Relaxed surfaces of ISbO6 (P312)

Miller indices refer to the conventional cell with roughly a = 5.1 Å, c = 4.5 Å. A slab's termination, or an adsorbate's site, needn't be the most stable one. Unless it was free, the lattice is the bulk crystal's, which may come from another functional.

A (0001) slab (3 I, 18 O and 3 Sb atoms), relaxed in r2SCAN+rVV10:
24
Lattice="5.1735 0 0 -2.5867 4.4803 0 0 0 26.292" pbc="T T F"
O 0.916 1.726 7.123
O -1.55 2.824 7.123
O 0.634 4.411 7.123
Sb 2.587 1.493 8.201
I 0 2.987 8.204
O -0.913 1.718 9.28
O 1.555 2.83 9.28
O -0.642 4.412 9.28
O 0.913 1.719 12.069
O -1.555 2.83 12.069
O 0.641 4.412 12.069
Sb 2.587 1.493 13.146
I 0 2.987 13.146
O -0.913 1.719 14.223
O 1.555 2.83 14.223
O -0.641 4.412 14.223
O 0.913 1.718 17.012
O -1.555 2.83 17.012
O 0.642 4.412 17.012
Sb 2.587 1.493 18.091
I 0 2.987 18.088
O -0.916 1.726 19.169
O 1.55 2.824 19.169
O -0.634 4.411 19.169

A (0001) slab (5 I, 30 O and 5 Sb atoms), relaxed in r2SCAN+rVV10 with the first 14 atoms held:
40
Lattice="5.1735 0 0 -2.5867 4.4803 0 0 0 36.1498" pbc="T T F"
O -0.913 1.719 14.223
O 1.555 2.83 14.223
O -0.642 4.412 14.223
O 0.913 1.719 16.998
O -1.555 2.83 16.998
O 0.642 4.412 16.998
Sb 2.587 1.493 18.075
I 0 2.987 18.075
O -0.913 1.719 19.152
O 1.555 2.83 19.152
O -0.642 4.412 19.152
O 0.913 1.719 21.927
O -1.555 2.83 21.927
O 0.642 4.412 21.927
O 0.916 1.726 7.123
O -1.55 2.824 7.123
O 0.634 4.411 7.123
Sb 2.587 1.493 8.201
I 0 2.987 8.204
O -0.913 1.718 9.28
O 1.555 2.83 9.28
O -0.642 4.412 9.28
O 0.913 1.719 12.069
O -1.555 2.83 12.069
O 0.641 4.412 12.069
Sb 2.587 1.493 13.146
I 0 2.987 13.146
Sb 2.587 1.493 23.004
I 0 2.987 23.004
O -0.913 1.719 24.081
O 1.555 2.83 24.081
O -0.641 4.412 24.081
O 0.913 1.718 26.87
O -1.555 2.83 26.87
O 0.642 4.412 26.87
Sb 2.587 1.493 27.949
I 0 2.987 27.946
O -0.916 1.726 29.027
O 1.55 2.824 29.027
O -0.634 4.411 29.027
